Relaxed point defects in Y2CuS (Cmcm)

Each is one defect in a periodic cell, named by the atoms that it adds and removes. Nearby atoms may have rearranged, and its site needn't be the most stable one. Unless it was free, the lattice is the bulk crystal's, which may come from another functional.

One Cu vacancy (Cu17S18Y36), relaxed in r2SCAN:
71
Lattice="11.6531 0 0 0 0 -11.815 -5.8265 11.2699 0" pbc="T T T"
Y 0 1.564 -10.83
Y 3.867 1.608 -10.83
Y 7.786 1.608 -10.83
S 0 4.305 -10.83
S 3.887 4.356 -10.83
S 7.766 4.356 -10.83
Y 0 6.976 -10.83
Y 3.878 7.098 -10.83
Y 7.775 7.098 -10.83
Cu -3.877 10.446 -10.83
Cu 3.877 10.446 -10.83
Cu 1.956 0.814 -8.87
Cu 9.697 0.814 -8.87
Y -1.944 4.191 -8.859
Y 1.944 4.191 -8.859
Y 5.827 4.198 -8.86
S -1.941 6.933 -8.861
S 1.941 6.933 -8.861
S 5.827 6.933 -8.862
Y -1.914 9.71 -8.899
Y 1.914 9.71 -8.899
Y 5.827 9.694 -8.854
Cu 5.827 0.876 -8.847
Y 0 1.567 -6.897
Y 3.874 1.568 -6.903
Y 7.779 1.568 -6.903
S 0 4.339 -6.892
S 3.885 4.339 -6.888
S 7.768 4.339 -6.888
Y 0 7.089 -6.901
Y 3.877 7.084 -6.896
Y 7.776 7.084 -6.896
Cu -3.861 10.427 -6.905
Cu 0 10.442 -6.926
Cu 3.861 10.427 -6.905
Cu 1.943 0.813 -4.923
Cu 5.827 0.813 -4.923
Cu 9.71 0.813 -4.923
Y -1.941 4.188 -4.923
Y 1.941 4.188 -4.923
Y 5.827 4.178 -4.923
S -1.937 6.932 -4.923
S 1.937 6.932 -4.923
S 5.827 6.923 -4.923
Y -1.935 9.697 -4.923
Y 1.935 9.697 -4.923
Y 5.827 9.692 -4.923
S 0 4.339 -2.954
S 3.885 4.339 -2.957
S 7.768 4.339 -2.957
Y 3.877 7.084 -2.95
Y 7.776 7.084 -2.95
Y 0 1.567 -2.949
Y 3.874 1.568 -2.943
Y 7.779 1.568 -2.943
Y 0 7.089 -2.945
Cu -3.861 10.427 -2.941
Cu 0 10.442 -2.92
Cu 3.861 10.427 -2.941
Cu 1.956 0.814 -0.976
Cu 9.697 0.814 -0.976
Cu 5.827 0.876 -0.999
Y -1.944 4.191 -0.987
Y 1.944 4.191 -0.987
Y 5.827 4.198 -0.986
S -1.941 6.933 -0.984
S 1.941 6.933 -0.984
S 5.827 6.933 -0.984
Y 5.827 9.694 -0.992
Y -1.914 9.71 -0.947
Y 1.914 9.71 -0.947
